Relaxed structures: I41/amd Mo2N(001) on Pnma CoB(110)

4 cells of Mo2N(001) on 3 of CoB(110), with [110] along [1-10]; the film is strained by −1.2% and −3.3% in the plane and +5.0% along its normal. The learned potential PET-MAD placed the film on the substrate, for up to three pairs of terminations. DFT then relaxed up to 6 Å on each side of the interface, with the rest of the substrate held and the rest of the film rigid, and the same atoms of each slab alone.

The interface (48 B, 48 Co, 48 Mo and 24 N atoms), relaxed in r2SCAN+rVV10:
168
Lattice="0 5.9427 0 -11.6399 0 0 0 0 35.84" pbc="T T F"
B -10.247 0.105 6.983
B -6.367 0.105 6.983
B -2.487 0.105 6.983
Co -8.246 5.48 7.308
Co -4.366 5.48 7.308
Co -0.486 5.48 7.308
Co -11.118 1.758 7.732
Co -7.238 1.758 7.732
Co -3.358 1.758 7.732
B -9.187 1.217 7.828
B -5.308 1.217 7.828
B -1.427 1.217 7.828
B -11.155 3.754 8.037
B -7.275 3.754 8.037
B -3.395 3.754 8.037
Co -9.213 3.146 8.484
Co -5.333 3.146 8.484
Co -1.453 3.146 8.484
Co -10.199 5.446 8.897
Co -6.319 5.446 8.897
Co -2.439 5.446 8.897
B -8.257 4.819 9.184
B -4.377 4.819 9.184
B -0.497 4.819 9.184
B -10.162 1.551 9.423
B -6.282 1.551 9.423
B -2.402 1.551 9.423
Co -8.261 0.894 9.822
Co -4.381 0.894 9.822
Co -0.501 0.894 9.822
Co -11.158 3.268 10.142
Co -7.278 3.268 10.142
Co -3.398 3.268 10.142
B -9.217 2.632 10.509
B -5.337 2.632 10.509
B -1.457 2.632 10.509
B -11.171 5.27 10.71
B -7.291 5.27 10.71
B -3.411 5.27 10.71
Co -9.219 4.632 11.101
Co -5.338 4.632 11.101
Co -1.459 4.632 11.101
Co -10.186 1.05 11.45
Co -6.306 1.05 11.45
Co -2.426 1.05 11.45
B -8.247 0.391 11.833
B -4.367 0.391 11.833
B -0.487 0.391 11.833
B -10.187 3.077 12.002
B -6.307 3.077 12.002
B -2.427 3.077 12.002
Co -8.248 2.437 12.396
Co -4.378 2.436 12.395
Co -0.493 2.433 12.387
Co -3.384 4.786 12.744
Co -11.144 4.788 12.757
Co -7.281 4.781 12.761
B -1.465 4.149 13.119
B -9.221 4.152 13.138
B -5.346 4.15 13.114
B -11.152 0.867 13.334
B -7.268 0.879 13.338
B -3.389 0.874 13.333
Co -9.202 0.261 13.735
Co -5.321 0.264 13.686
Co -1.448 0.253 13.707
Co -10.19 2.574 14.056
Co -6.307 2.587 14.104
Co -2.431 2.57 14.057
B -8.226 1.943 14.464
B -4.363 1.939 14.47
B -0.5 1.915 14.457
B -10.197 4.644 14.6
B -2.421 4.644 14.603
B -6.326 4.661 14.561
Co -4.34 4.013 14.889
Co -0.506 3.969 14.908
Co -8.279 3.994 14.977
Co -11.174 0.344 15.438
Co -7.259 0.362 15.432
Co -3.402 0.369 15.416
B -5.326 5.679 15.741
B -1.474 5.683 15.815
B -11.163 2.303 15.939
B -9.212 5.68 15.876
B -7.294 2.334 16.024
B -3.427 2.384 15.967
Co -9.218 1.691 16.288
Co -5.322 1.706 16.387
Co -1.49 1.701 16.357
Co -6.284 4.057 16.436
Co -10.263 4.071 16.531
Co -2.42 4.065 16.591
B -0.463 3.459 16.833
B -4.453 3.693 16.828
B -8.317 3.516 16.977
Mo -0.758 5.386 18.102
N -5.214 0.992 18.189
Mo -3.739 2.385 18.437
N -8.127 4.024 18.421
Mo -6.657 2.498 18.527
Mo -3.74 5.368 18.508
Mo -6.597 5.512 18.472
Mo -9.6 5.55 18.5
N -11.095 0.983 18.627
Mo -9.685 2.482 18.569
N -2.254 4.017 18.648
Mo -0.882 2.457 18.739
Mo -2.356 0.89 20.324
Mo -8.123 1 20.296
Mo -5.233 3.956 20.265
Mo -5.252 0.99 20.425
Mo -11.055 4.003 20.357
N -0.873 5.433 20.386
Mo -8.189 3.965 20.503
N -3.803 2.458 20.594
N -6.693 5.438 20.596
Mo -11.026 0.987 20.676
N -9.568 2.465 20.686
Mo -2.364 3.95 20.697
N -8.128 0.977 22.446
N -5.255 3.951 22.424
N -2.36 0.985 22.459
N -11.033 3.942 22.476
Mo -6.688 2.455 22.563
Mo -0.885 2.472 22.564
Mo -3.787 5.413 22.578
Mo -0.88 5.434 22.596
Mo -9.591 5.452 22.57
Mo -3.782 2.476 22.724
Mo -6.707 5.417 22.73
Mo -9.604 2.448 22.758
Mo -11.067 0.974 24.434
Mo -5.247 0.974 24.434
Mo -8.157 3.945 24.434
Mo -2.337 3.945 24.434
Mo -8.148 0.976 24.6
Mo -2.328 0.976 24.6
Mo -11.058 3.948 24.6
Mo -5.238 3.948 24.6
N -6.697 2.465 24.683
N -0.877 2.465 24.683
N -9.607 5.436 24.683
N -3.787 5.436 24.683
N -11.065 0.972 26.546
N -5.245 0.972 26.546
N -8.155 3.943 26.546
N -2.335 3.943 26.546
Mo -9.602 2.465 26.682
Mo -3.782 2.465 26.682
Mo -6.692 5.436 26.682
Mo -0.872 5.436 26.682
Mo -6.697 2.462 26.815
Mo -0.877 2.462 26.815
Mo -9.607 5.433 26.815
Mo -3.787 5.433 26.815
Mo -8.2 0.929 28.558
Mo -2.38 0.929 28.558
Mo -11.023 1.013 28.572
Mo -5.204 1.013 28.572
Mo -11.11 3.9 28.558
Mo -5.29 3.9 28.558
Mo -8.114 3.985 28.572
Mo -2.293 3.985 28.572
N -9.563 2.503 28.915
N -3.743 2.503 28.915
N -6.653 5.474 28.915
N -0.833 5.474 28.915

The strained slab of I41/amd Mo2N(001) alone (48 Mo and 24 N atoms), relaxed in r2SCAN+rVV10:
72
Lattice="0 5.9427 0 -11.6399 0 0 0 0 24" pbc="T T F"
N -11.014 0.971 6.648
N -5.194 0.971 6.649
N -8.104 3.942 6.649
N -2.284 3.942 6.649
Mo -9.565 2.461 6.974
Mo -6.652 2.455 7.028
Mo -3.745 2.461 6.974
Mo -0.832 2.455 7.028
Mo -9.562 5.426 7.028
Mo -6.655 5.433 6.974
Mo -3.742 5.426 7.028
Mo -0.835 5.433 6.974
Mo -8.106 0.972 8.702
Mo -2.286 0.971 8.702
Mo -11.016 3.943 8.702
Mo -5.196 3.943 8.702
Mo -11.014 0.97 8.851
Mo -5.194 0.97 8.851
Mo -8.104 3.942 8.851
Mo -2.284 3.942 8.851
N -9.561 2.457 9.018
N -3.741 2.457 9.018
N -6.651 5.428 9.018
N -0.831 5.429 9.018
N -8.105 0.97 10.866
N -2.285 0.97 10.866
N -11.015 3.941 10.866
N -5.195 3.941 10.866
Mo -6.653 2.458 10.999
Mo -0.833 2.458 10.999
Mo -9.563 5.429 10.999
Mo -3.743 5.429 10.999
Mo -9.558 2.459 11.168
Mo -3.738 2.459 11.168
Mo -6.648 5.43 11.168
Mo -0.828 5.43 11.168
Mo -11.019 0.97 12.858
Mo -5.199 0.97 12.858
Mo -8.109 3.942 12.858
Mo -2.289 3.942 12.858
Mo -8.1 0.973 13.025
Mo -2.28 0.973 13.025
Mo -11.01 3.945 13.025
Mo -5.19 3.945 13.025
N -6.649 2.462 13.107
N -0.829 2.462 13.107
N -9.559 5.433 13.107
N -3.739 5.433 13.107
N -11.017 0.969 14.97
N -5.197 0.969 14.97
N -8.107 3.94 14.97
N -2.287 3.94 14.97
Mo -9.554 2.462 15.106
Mo -3.734 2.462 15.106
Mo -6.644 5.433 15.106
Mo -0.824 5.433 15.106
Mo -6.649 2.459 15.239
Mo -0.829 2.459 15.239
Mo -9.559 5.43 15.239
Mo -3.739 5.43 15.239
Mo -8.152 0.925 16.982
Mo -2.332 0.925 16.982
Mo -10.975 1.01 16.997
Mo -5.155 1.01 16.997
Mo -11.062 3.897 16.982
Mo -5.242 3.897 16.982
Mo -8.065 3.981 16.997
Mo -2.245 3.981 16.997
N -9.515 2.5 17.34
N -3.695 2.5 17.34
N -6.605 5.471 17.34
N -0.785 5.471 17.34

The interface (48 B, 48 Co, 48 Mo and 24 N atoms), relaxed in r2SCAN+rVV10:
168
Lattice="0 5.9427 0 -11.6399 0 0 0 0 35.84" pbc="T T F"
Co -10.162 4.021 7.013
Co -6.282 4.021 7.013
Co -2.402 4.021 7.013
B -8.215 3.427 7.181
B -4.335 3.427 7.181
B -0.455 3.427 7.181
B -10.219 0.005 7.362
B -6.339 0.005 7.362
B -2.459 0.005 7.362
Co -8.247 5.376 7.781
Co -4.367 5.376 7.781
Co -0.487 5.376 7.781
Co -11.143 1.722 8.053
Co -7.263 1.722 8.053
Co -3.383 1.722 8.053
B -9.219 1.132 8.283
B -5.339 1.132 8.283
B -1.459 1.132 8.283
B -11.138 3.726 8.655
B -7.258 3.726 8.655
B -3.378 3.726 8.655
Co -9.185 3.071 9.005
Co -5.306 3.071 9.005
Co -1.426 3.071 9.005
Co -10.182 5.479 9.408
Co -6.302 5.479 9.408
Co -2.422 5.479 9.408
B -8.233 4.836 9.744
B -4.353 4.836 9.744
B -0.473 4.836 9.744
B -10.188 1.536 9.889
B -6.308 1.536 9.889
B -2.428 1.536 9.889
Co -8.253 0.907 10.292
Co -4.373 0.907 10.292
Co -0.493 0.907 10.292
Co -11.156 3.249 10.668
Co -7.276 3.249 10.668
Co -3.396 3.249 10.668
B -9.227 2.594 11.044
B -5.348 2.594 11.044
B -1.467 2.594 11.044
B -11.159 5.282 11.226
B -7.279 5.282 11.226
B -3.399 5.282 11.226
Co -9.206 4.636 11.588
Co -5.326 4.636 11.588
Co -1.446 4.636 11.588
Co -10.194 1.025 11.969
Co -6.314 1.025 11.969
Co -2.434 1.025 11.969
B -8.251 0.398 12.326
B -0.505 0.392 12.346
B -4.365 0.398 12.362
B -10.203 3.095 12.495
B -6.3 3.091 12.507
B -2.434 3.088 12.533
Co -4.367 2.445 12.912
Co -0.513 2.448 12.895
Co -8.258 2.458 12.862
Co -11.165 4.78 13.301
Co -7.254 4.787 13.284
Co -3.386 4.781 13.316
B -9.215 4.154 13.642
B -1.462 4.149 13.697
B -5.325 4.154 13.675
B -11.166 0.87 13.795
B -7.274 0.876 13.783
B -3.393 0.879 13.858
Co -9.216 0.228 14.145
Co -5.318 0.239 14.236
Co -1.469 0.229 14.247
Co -10.191 2.604 14.516
Co -6.326 2.604 14.537
Co -2.441 2.614 14.627
B -8.283 1.94 14.851
B -0.472 1.96 14.914
B -4.346 1.969 14.979
B -10.184 4.599 15.193
B -6.319 4.592 15.2
B -2.45 4.606 15.258
Co -8.265 3.993 15.505
Co -4.401 3.977 15.584
Co -0.493 3.998 15.584
Co -11.144 0.312 15.83
Co -7.325 0.312 15.818
Co -3.414 0.358 15.981
B -9.228 5.683 16.25
B -11.061 2.416 16.299
B -7.356 2.388 16.262
B -5.39 5.614 16.303
B -1.448 5.628 16.344
Co -5.454 1.774 16.636
B -3.419 2.387 16.572
Co -9.228 1.755 16.659
Co -1.367 1.784 16.684
N -9.289 4.672 18.198
Mo -10.621 0.27 18.401
Mo -7.823 0.275 18.427
N -6.35 1.755 18.405
Mo -7.906 3.199 18.412
Mo -2.071 3.253 18.429
Mo -4.851 0.232 18.472
Mo -2.006 0.195 18.538
N -0.562 1.708 18.474
Mo -10.728 3.169 18.48
Mo -4.831 3.266 18.463
N -3.444 4.724 18.616
Mo -9.265 1.748 20.237
Mo -6.362 4.728 20.233
Mo -3.446 1.763 20.283
Mo -9.259 4.714 20.319
Mo -0.536 4.728 20.265
Mo -0.526 1.734 20.549
Mo -6.317 1.765 20.462
N -1.975 3.231 20.53
N -10.696 0.245 20.556
N -4.913 0.258 20.61
N -7.804 3.24 20.561
Mo -3.444 4.731 20.667
N -9.248 1.745 22.379
N -3.445 1.748 22.419
N -6.373 4.726 22.387
N -0.499 4.713 22.405
Mo -7.791 0.273 22.52
Mo -1.969 0.254 22.514
Mo -10.724 3.201 22.515
Mo -4.904 3.257 22.516
Mo -1.974 3.227 22.647
Mo -10.716 0.277 22.675
Mo -4.894 0.257 22.691
Mo -7.797 3.223 22.68
Mo -6.339 1.745 24.384
Mo -0.519 1.745 24.384
Mo -9.249 4.716 24.384
Mo -3.429 4.716 24.384
N -7.8 0.265 24.633
N -1.98 0.265 24.633
Mo -9.258 1.748 24.55
Mo -3.439 1.748 24.55
N -10.71 3.236 24.633
N -4.89 3.236 24.633
Mo -6.349 4.719 24.55
Mo -0.529 4.719 24.55
N -6.341 1.743 26.496
N -0.522 1.743 26.496
N -9.252 4.715 26.496
N -3.431 4.715 26.496
Mo -10.714 0.265 26.632
Mo -4.895 0.265 26.632
Mo -7.804 3.237 26.632
Mo -1.985 3.237 26.632
Mo -7.8 0.262 26.765
Mo -1.98 0.262 26.765
Mo -10.71 3.233 26.765
Mo -4.89 3.233 26.765
Mo -9.207 1.7 28.508
Mo -3.387 1.7 28.508
Mo -6.383 1.785 28.522
Mo -0.563 1.785 28.522
Mo -6.297 4.672 28.508
Mo -0.477 4.672 28.508
Mo -9.293 4.756 28.522
Mo -3.473 4.756 28.522
N -10.753 0.303 28.866
N -4.934 0.303 28.866
N -7.843 3.274 28.866
N -2.023 3.274 28.866
